Relaxed surfaces of CaPtF6 (R-3)

Miller indices refer to the conventional cell with roughly a = 5.2 Å, c = 14.8 Å. A slab's termination, or an adsorbate's site, needn't be the most stable one. Unless it was free, the lattice is the bulk crystal's, which may come from another functional.

A (01-12) slab (3 Ca, 18 F and 3 Pt atoms), relaxed in r2SCAN:
24
Lattice="5.2231 0 0 0 5.8017 0 0 0 26.2618" pbc="T T F"
F 4.353 0.189 7.548
F 0.758 2.161 8.656
F 1.485 5.273 8.696
Pt 5.154 0.496 9.246
Ca 2.499 3.416 9.363
F 3.599 1.53 9.785
F 4.338 4.629 9.827
F 0.74 0.827 11.023
F 1.734 3.727 11.422
F 4.135 2.993 12.476
F 3.404 5.67 12.539
Ca 0 1.1 13.131
Pt 2.612 4 13.131
F 1.819 2.331 13.722
F 1.088 5.008 13.785
F 3.489 4.274 14.84
F 4.483 1.372 15.239
F 0.885 3.372 16.435
F 1.624 0.669 16.477
Ca 2.724 4.585 16.899
Pt 0.069 1.703 17.016
F 4.465 0.039 17.606
F 3.738 2.728 17.566
F 0.87 2.01 18.713
